Relaxed structures: P3221 SiO2(10-10) on R-3m Sr2NBr(10-14)

4 cells of SiO2(10-10) on 3 of Sr2NBr(10-14), with [1-210] along [3-2-1-1]; the film is strained by −0.3% and −3.5% in the plane and +0.9% along its normal. The learned potential PET-MAD placed the film on the substrate, for up to three pairs of terminations. DFT then relaxed up to 6 Å on each side of the interface, with the rest of the substrate held and the rest of the film rigid, and the same atoms of each slab alone.

The strained slab of P3221 SiO2(10-10) alone (120 O and 60 Si atoms), relaxed in r2SCAN+rVV10:
180
Lattice="3.9231 8.5768 0 -7.8461 8.5768 0 0 0 35.84" pbc="T T F"
O -6.129 12.173 6.99
O -1.706 6.249 7.533
O -3.6 14.956 7.519
O -0.814 2.688 7.582
O 1.36 6.636 7.631
O -2.538 9.88 7.551
O -4.743 6.113 7.773
O 0.274 10.513 7.779
O -1.815 12.348 7.847
Si -1.289 10.834 8.05
Si 0.644 3.421 8.068
Si 2.822 7.212 8.132
O 2.468 8.849 8.071
Si -2.3 13.985 8.101
Si -0.149 6.266 8.243
Si -3.163 6.191 8.345
Si 1.956 10.397 8.266
O 0.011 4.791 8.795
Si -3.153 9.221 8.926
O -3.135 7.643 9.085
O -3.128 4.964 9.39
O -0.345 7.44 9.374
O 1.211 2.701 9.485
O -4.59 9.648 9.464
O -2.82 13.753 9.624
O -2.168 2.514 9.743
O 3.199 7.11 9.717
O -1.62 9.808 9.703
Si -5.528 10.634 10.423
Si -2.494 3.926 10.464
Si -0.667 8.543 10.464
Si -3.552 14.849 10.569
O -1.223 4.645 11.135
O -6.173 7.08 11.105
O 0.708 9.067 11.091
O -4.24 11.402 11.095
O -1.633 8.007 11.629
O 0.315 12.253 11.628
O -6.429 10.116 11.708
O -4.452 14.334 11.804
O -1.224 1.818 12.244
O 0.743 6.108 12.202
O -4.155 8.261 12.228
O -2.204 12.551 12.25
Si -3.358 11.447 12.446
Si -0.394 4.979 12.455
Si -5.302 7.154 12.458
Si 1.561 9.28 12.454
Si 0.282 2.098 12.766
Si 2.243 6.386 12.766
Si -2.66 8.531 12.766
Si -0.699 12.819 12.766
O 0.399 3.684 12.979
O -4.505 5.829 12.979
O 2.361 7.973 12.979
O -2.543 10.117 12.979
O -1.466 5.419 13.576
O -6.37 7.563 13.576
O 0.495 9.708 13.576
O -4.409 11.852 13.576
O 0.574 1.381 14.177
O 2.535 5.669 14.177
O -2.368 7.813 14.177
O -0.407 12.102 14.177
Si -1.645 6.493 14.761
Si -6.549 8.637 14.761
Si 0.317 10.781 14.761
Si -4.587 12.926 14.761
O -2.145 2.591 15.329
O -0.183 6.88 15.329
O -5.087 9.024 15.329
O -3.126 13.312 15.329
O -2.567 5.875 15.931
O -0.605 10.164 15.931
O -5.509 12.308 15.931
O -3.548 16.596 15.931
O -0.238 3.969 16.491
O -5.142 6.114 16.491
O 1.723 8.258 16.491
O -3.181 10.402 16.491
Si -1.369 2.846 16.716
Si 0.593 7.135 16.716
Si -4.311 9.279 16.716
Si -2.349 13.567 16.716
Si 1.263 4.242 17.026
Si -3.641 6.386 17.026
Si 3.224 8.531 17.026
Si -1.68 10.675 17.026
O -0.581 1.54 17.238
O 1.38 5.829 17.238
O -3.524 7.973 17.238
O -1.562 12.261 17.238
O -2.447 3.275 17.836
O -0.486 7.563 17.836
O -5.389 9.708 17.836
O -3.428 13.996 17.836
O 1.555 3.525 18.437
O -3.349 5.669 18.437
O 3.516 7.813 18.437
O -1.388 9.957 18.437
Si -2.626 4.349 19.02
Si -0.664 8.637 19.02
Si -5.568 10.781 19.02
Si -3.606 15.07 19.02
O -1.164 4.736 19.589
O -6.068 6.88 19.589
O 0.798 9.024 19.589
O -4.106 11.168 19.589
O -1.586 8.02 20.19
O -6.49 10.164 20.19
O 0.375 12.308 20.19
O -4.529 14.452 20.19
O -1.219 1.825 20.75
O 0.742 6.114 20.75
O -4.161 8.258 20.75
O -2.2 12.546 20.75
Si -0.388 4.99 20.975
Si -5.292 7.135 20.975
Si 1.574 9.279 20.975
Si -3.33 11.423 20.975
Si 0.282 2.098 21.286
Si 2.243 6.386 21.286
Si -2.66 8.531 21.286
Si -0.699 12.819 21.286
O 0.399 3.684 21.498
O -4.505 5.829 21.498
O 2.361 7.973 21.498
O -2.543 10.117 21.498
O -1.466 5.419 22.096
O -6.37 7.563 22.096
O 0.495 9.708 22.096
O -4.409 11.852 22.096
O 0.558 1.378 22.698
O 2.519 5.667 22.698
O -2.384 7.811 22.698
O -0.423 12.099 22.698
Si -1.668 6.487 23.279
Si -6.572 8.632 23.279
Si 0.293 10.776 23.279
Si -4.61 12.92 23.279
O -2.186 2.594 23.889
O -0.225 6.883 23.889
O -5.129 9.027 23.889
O -3.167 13.315 23.889
O -2.61 5.856 24.43
O -0.648 10.145 24.43
O -5.552 12.289 24.43
O -3.59 16.577 24.43
O -0.281 4.004 25.033
O -5.185 6.149 25.033
O 1.68 8.293 25.033
O -3.224 10.437 25.033
Si -1.387 2.853 25.256
Si 0.574 7.142 25.256
Si -4.33 9.286 25.256
Si -2.368 13.574 25.256
Si 1.238 4.248 25.528
Si -3.666 6.392 25.528
Si 3.199 8.536 25.528
Si -1.704 10.681 25.528
O -0.578 1.546 25.745
O 1.383 5.834 25.745
O -3.521 7.978 25.745
O -1.559 12.267 25.745
O -2.436 3.305 26.41
O -0.475 7.594 26.41
O -5.378 9.738 26.41
O -3.417 14.026 26.41
O 1.527 3.516 26.938
O -3.377 5.66 26.938
O 3.489 7.804 26.938
O -1.415 9.948 26.938
Si -2.517 4.449 27.55
Si -0.556 8.738 27.55
Si -5.46 10.882 27.55
Si -3.498 15.17 27.55
O -1.847 4.43 28.896
O 0.115 8.718 28.896
O -4.789 10.863 28.896
O -2.827 15.151 28.896

The interface (21 Br, 21 N, 120 O, 60 Si and 42 Sr atoms), relaxed in r2SCAN+rVV10:
264
Lattice="3.9231 8.5768 0 -7.8461 8.5768 0 0 0 53.76" pbc="T T F"
Br -0.005 2.003 7.109
Sr -1.96 4.688 7.133
Sr 1.963 4.688 7.133
Br -3.928 10.58 7.109
Br -0.005 10.58 7.109
Sr -1.96 13.265 7.133
N -3.926 6.227 7.542
N -0.003 6.227 7.542
N -3.926 14.804 7.542
Sr -5.888 8.01 7.579
Sr -1.965 8.01 7.579
Sr 1.958 8.01 7.579
Sr -3.927 6.427 10.014
Sr -0.004 6.427 10.014
Sr -3.927 15.004 10.014
Br -1.963 3.846 10.192
N -5.888 8.18 10.203
N -1.964 8.18 10.203
N 1.959 8.18 10.203
Br -5.886 12.422 10.192
Br -1.963 12.422 10.192
Sr 0.001 1.31 10.42
Sr -3.922 9.887 10.42
Sr 0.001 9.887 10.42
Sr -5.885 8.246 12.826
Sr -1.962 8.246 12.826
Sr 1.962 8.246 12.826
N 0 1.399 13.084
Br -3.923 5.688 13.084
Br 0 5.688 13.084
N -3.923 9.976 13.084
N 0 9.976 13.084
Br -3.923 14.264 13.084
Sr -1.962 3.128 13.342
Sr -5.885 11.705 13.342
Sr -1.962 11.705 13.342
Sr 0 1.464 15.711
Sr -3.923 10.041 15.711
Sr 0 10.041 15.711
N -1.962 3.193 15.969
Br -5.885 7.482 15.969
Br -1.962 7.482 15.969
Br 1.962 7.482 15.969
N -5.885 11.77 15.969
N -1.961 11.77 15.969
Sr -3.923 4.923 16.227
Sr 0 4.923 16.227
Sr -3.923 13.5 16.227
Sr -1.962 3.259 18.596
Sr -5.885 11.835 18.596
Sr -1.961 11.835 18.596
Br 0 0.7 18.854
N -3.923 4.988 18.854
N 0 4.988 18.854
Br -3.923 9.276 18.854
Br 0 9.276 18.854
N -3.923 13.565 18.854
Sr -5.885 6.717 19.112
Sr -1.962 6.717 19.112
Sr 1.962 6.717 19.112
Sr 0.042 5.037 21.418
Sr -3.953 5.027 21.486
Sr -3.908 13.686 21.535
N -2.04 6.762 21.628
Br -1.969 2.517 21.729
Br -2.012 11.018 21.735
N 2.017 6.788 21.766
N -5.894 6.882 21.838
Sr 0.088 8.545 21.849
Br -5.837 10.998 21.85
Sr -3.937 8.425 21.994
Sr 3.913 8.567 22.143
Sr -1.715 6.719 24.117
N 0.019 8.557 24.232
Br -0.08 4.197 24.387
Br -3.961 12.876 24.51
Br -0.136 12.918 24.533
Sr 1.853 6.892 24.556
N -0.078 0.575 24.805
Sr -5.919 6.749 24.856
Sr -1.867 10.158 24.874
N -3.56 8.287 25.145
Sr 1.455 10.37 25.139
Sr -5.983 10.63 25.193
Si 3.773 8.64 26.41
O -2.258 6.182 26.511
O -3.708 15.684 26.523
Si -3.252 7.594 26.629
O -0.639 10.292 26.89
O 0.218 5.287 27.141
O 2.229 8.992 27.052
O -4.712 7.035 27.211
O -2.929 11.53 27.236
O -5.625 12.097 27.34
O -7.075 9.648 27.456
Si -1.358 5.372 27.589
O -1.881 3.872 27.87
O -2.414 8.303 27.88
Si -1.474 11.123 27.937
Si 1.404 4.758 28.098
Si -4.282 11.469 28.116
O 2.548 5.867 28.317
O -0.534 12.404 28.307
O -4.682 9.942 28.358
O 0.25 8.039 28.481
Si 1.557 8.971 28.532
O -2.569 14.178 28.569
Si -5.375 6.752 28.657
Si -6.199 9.54 28.832
Si -3.023 3.409 28.943
Si -1.281 7.768 28.936
O -1.411 6.158 28.992
O 1.137 10.412 29.138
Si -4.012 14.001 29.227
O -6.132 8.02 29.32
O -1.964 10.61 29.433
O -4.176 12.387 29.445
O 0.776 4.341 29.526
O 2.728 8.452 29.536
O -4.142 6.392 29.619
O -6.516 10.492 30.102
O -3.051 4.11 30.397
O -1.48 8.311 30.436
O -4.195 14.754 30.621
Si 0.882 3.329 30.789
Si -2.052 9.777 30.815
Si -3.946 5.39 30.854
Si 2.862 7.572 30.874
O -0.577 3.042 31.392
O 1.364 7.282 31.377
O -3.556 9.558 31.375
O -1.507 13.604 31.388
O 1.805 3.999 31.982
O -3.099 6.144 31.982
O 3.767 8.288 31.982
O -1.137 10.432 31.982
O -0.523 5.905 32.542
O -5.427 8.05 32.542
O 1.438 10.194 32.542
O -3.466 12.338 32.542
Si -1.355 2.74 32.767
Si 0.607 7.028 32.767
Si -4.297 9.173 32.767
Si -2.336 13.461 32.767
Si -2.024 5.632 33.078
Si -6.928 7.777 33.078
Si -0.063 9.921 33.078
Si -4.967 12.065 33.078
O -2.142 4.046 33.29
O -0.18 8.335 33.29
O -5.084 10.479 33.29
O -3.123 14.767 33.29
O -0.276 2.311 33.888
O 1.685 6.6 33.888
O -3.218 8.744 33.888
O -1.257 13.032 33.888
O -2.316 6.35 34.488
O -7.22 8.494 34.488
O -0.355 10.638 34.488
O -5.259 12.782 34.488
Si -0.098 1.238 35.072
Si 1.864 5.526 35.072
Si -3.04 7.67 35.072
Si -1.078 11.959 35.072
O 0.402 5.139 35.64
O -4.502 7.283 35.64
O 2.364 9.428 35.64
O -2.54 11.572 35.64
O 0.825 1.855 36.242
O 2.786 6.144 36.242
O -2.118 8.288 36.242
O -0.156 12.576 36.242
O -1.504 3.761 36.802
O 0.457 8.05 36.802
O -4.447 10.194 36.802
O -2.485 14.482 36.802
Si -0.374 4.884 37.027
Si -5.278 7.028 37.027
Si 1.588 9.173 37.027
Si -3.316 11.317 37.027
Si -3.005 3.488 37.337
Si -1.044 7.777 37.337
Si -5.947 9.921 37.337
Si -3.986 14.209 37.337
O -1.161 6.19 37.55
O -6.065 8.335 37.55
O 0.8 10.479 37.55
O -4.103 12.623 37.55
O 0.705 4.455 38.147
O -4.199 6.6 38.147
O 2.666 8.744 38.147
O -2.238 10.888 38.147
O -3.297 4.206 38.748
O -1.336 8.494 38.748
O -6.239 10.638 38.748
O -4.278 14.927 38.748
Si 0.883 3.382 39.332
Si -4.021 5.526 39.332
Si 2.845 7.67 39.332
Si -2.059 9.814 39.332
O -0.578 2.995 39.9
O 1.383 7.283 39.9
O -3.521 9.428 39.9
O -1.559 13.716 39.9
O 1.805 3.999 40.502
O -3.099 6.144 40.502
O 3.767 8.288 40.502
O -1.137 10.432 40.502
O -0.523 5.905 41.062
O -5.427 8.05 41.062
O 1.438 10.194 41.062
O -3.466 12.338 41.062
Si -1.355 2.74 41.287
Si 0.607 7.028 41.287
Si -4.297 9.173 41.287
Si -2.336 13.461 41.287
Si -2.034 5.63 41.597
Si -6.938 7.774 41.597
Si -0.072 9.919 41.597
Si -4.976 12.063 41.597
O -2.143 4.041 41.823
O -0.182 8.33 41.823
O -5.086 10.474 41.823
O -3.124 14.762 41.823
O -0.225 2.335 42.38
O 1.737 6.623 42.38
O -3.167 8.768 42.38
O -1.206 13.056 42.38
O -2.408 6.334 42.993
O -7.312 8.478 42.993
O -0.447 10.623 42.993
O -5.35 12.767 42.993
Si -0.065 1.272 43.586
Si 1.897 5.561 43.586
Si -3.007 7.705 43.586
Si -1.046 11.993 43.586
O 0.474 5.497 44.311
O -4.43 7.641 44.311
O 2.435 9.785 44.311
O -2.468 11.929 44.311
O -1.916 8.202 44.689
O -6.82 10.346 44.689
O 0.046 12.491 44.689
O -4.858 14.635 44.689
O -1.602 4.851 45.554
O 0.36 9.14 45.554
O -4.544 11.284 45.554
O -2.583 15.572 45.554
Si -2.697 3.77 45.703
Si -0.735 8.059 45.703
Si -5.639 10.203 45.703
Si -3.677 14.491 45.703
Si -0.008 5.185 45.873
Si -4.911 7.329 45.873
Si 1.954 9.473 45.873
Si -2.95 11.617 45.873
O -0.324 6.753 46.473
O -5.228 8.897 46.473
O 1.638 11.041 46.473
O -3.266 13.185 46.473
O 0.862 4.171 46.635
O -4.042 6.315 46.635
O 2.823 8.459 46.635
O -2.081 10.603 46.635

The strained slab of P3221 SiO2(10-10) alone (120 O and 60 Si atoms), relaxed in r2SCAN+rVV10:
180
Lattice="3.9231 8.5768 0 -7.8461 8.5768 0 0 0 33.6" pbc="T T F"
O 0.067 4.91 7.078
O -2.582 5.604 7.063
O -4.837 7.054 7.078
O 2.029 9.199 7.078
O -0.621 9.893 7.063
O -2.875 11.343 7.078
O -5.525 12.037 7.063
O -3.564 16.325 7.063
Si 1.408 4.527 7.894
Si -1.338 4.943 7.877
Si -3.496 6.671 7.894
Si -6.242 7.087 7.877
Si 3.369 8.816 7.894
Si 0.623 9.232 7.877
Si -1.534 10.96 7.894
Si -4.28 11.376 7.877
O 0.467 1.457 8.217
O 2.428 5.746 8.217
O -2.476 7.89 8.217
O -0.514 12.179 8.218
O -1.782 3.473 8.328
O 0.18 7.761 8.328
O -4.724 9.905 8.328
O -2.763 14.194 8.328
Si -1.183 7.446 9.129
Si -6.087 9.59 9.129
Si 0.779 11.734 9.129
Si -4.126 13.878 9.129
O -1.188 5.835 9.249
O -6.092 7.979 9.249
O 0.774 10.123 9.249
O -4.13 12.267 9.249
O 0.919 3.998 9.355
O -3.985 6.142 9.355
O 2.88 8.287 9.355
O -2.023 10.431 9.355
O -3.262 3.918 10.534
O -1.3 8.207 10.534
O -6.204 10.351 10.534
O -4.243 14.639 10.535
Si 0.944 3.23 10.768
Si -3.959 5.374 10.768
Si 2.906 7.519 10.768
Si -1.998 9.663 10.768
O -0.567 3.019 11.283
O 1.395 7.308 11.283
O -3.509 9.452 11.283
O -1.547 13.74 11.283
O 1.818 4.007 11.888
O -3.086 6.151 11.888
O 3.78 8.295 11.888
O -1.124 10.44 11.888
O -0.51 5.913 12.448
O -5.414 8.057 12.448
O 1.451 10.201 12.448
O -3.453 12.346 12.448
Si -1.342 2.748 12.673
Si 0.62 7.036 12.673
Si -4.284 9.18 12.673
Si -2.322 13.469 12.673
Si -2.011 5.64 12.984
Si -6.915 7.784 12.984
Si -0.05 9.928 12.984
Si -4.954 12.073 12.984
O -2.129 4.054 13.196
O -0.167 8.342 13.196
O -5.071 10.486 13.196
O -3.109 14.775 13.196
O -0.263 2.319 13.794
O 1.699 6.607 13.794
O -3.205 8.752 13.794
O -1.244 13.04 13.794
O -2.303 6.357 14.394
O -7.207 8.502 14.394
O -0.342 10.646 14.394
O -5.246 12.79 14.394
Si -0.084 1.245 14.978
Si 1.877 5.534 14.978
Si -3.027 7.678 14.978
Si -1.065 11.966 14.978
O 0.415 5.147 15.546
O -4.489 7.291 15.546
O 2.377 9.435 15.546
O -2.527 11.579 15.546
O 0.838 1.863 16.148
O 2.799 6.151 16.148
O -2.105 8.295 16.148
O -0.143 12.584 16.148
O -1.491 3.769 16.708
O 0.47 8.057 16.708
O -4.433 10.201 16.708
O -2.472 14.49 16.708
Si -0.361 4.892 16.933
Si -5.265 7.036 16.933
Si 1.601 9.18 16.933
Si -3.303 11.324 16.933
Si -2.992 3.496 17.244
Si -1.031 7.784 17.244
Si -5.934 9.928 17.244
Si -3.973 14.217 17.244
O -1.148 6.198 17.456
O -6.052 8.342 17.456
O 0.814 10.486 17.456
O -4.09 12.63 17.456
O 0.718 4.463 18.053
O -4.186 6.607 18.053
O 2.679 8.752 18.053
O -2.225 10.896 18.053
O -3.284 4.213 18.654
O -1.323 8.502 18.654
O -6.226 10.646 18.654
O -4.265 14.934 18.654
Si 0.896 3.389 19.238
Si -4.008 5.534 19.238
Si 2.858 7.678 19.238
Si -2.046 9.822 19.238
O -0.565 3.002 19.806
O 1.396 7.291 19.806
O -3.508 9.435 19.806
O -1.546 13.723 19.806
O 1.818 4.007 20.408
O -3.086 6.151 20.408
O 3.78 8.295 20.408
O -1.124 10.44 20.408
O -0.51 5.913 20.968
O -5.414 8.057 20.968
O 1.451 10.201 20.968
O -3.453 12.346 20.968
Si -1.342 2.748 21.193
Si 0.62 7.036 21.193
Si -4.284 9.18 21.193
Si -2.322 13.469 21.193
Si -2.021 5.638 21.503
Si -6.924 7.782 21.503
Si -0.059 9.926 21.503
Si -4.963 12.07 21.503
O -2.13 4.049 21.729
O -0.169 8.337 21.729
O -5.073 10.481 21.729
O -3.111 14.77 21.729
O -0.212 2.342 22.286
O 1.75 6.631 22.286
O -3.154 8.775 22.286
O -1.193 13.064 22.286
O -2.395 6.342 22.899
O -7.299 8.486 22.899
O -0.434 10.63 22.899
O -5.337 12.774 22.899
Si -0.052 1.28 23.492
Si 1.91 5.569 23.492
Si -2.994 7.713 23.492
Si -1.032 12.001 23.492
O 0.487 5.504 24.217
O -4.417 7.648 24.217
O 2.449 9.793 24.217
O -2.455 11.937 24.217
O -1.903 8.21 24.595
O -6.807 10.354 24.595
O 0.059 12.498 24.595
O -4.845 14.642 24.595
O -1.589 4.859 25.46
O 0.373 9.147 25.46
O -4.531 11.291 25.46
O -2.569 15.58 25.46
Si -2.684 3.778 25.609
Si -0.722 8.066 25.609
Si -5.626 10.211 25.609
Si -3.664 14.499 25.609
Si 0.006 5.192 25.779
Si -4.898 7.337 25.779
Si 1.967 9.481 25.779
Si -2.937 11.625 25.779
O -0.311 6.76 26.379
O -5.215 8.905 26.379
O 1.651 11.049 26.379
O -3.253 13.193 26.379
O 0.875 4.178 26.541
O -4.029 6.322 26.541
O 2.836 8.467 26.541
O -2.067 10.611 26.541
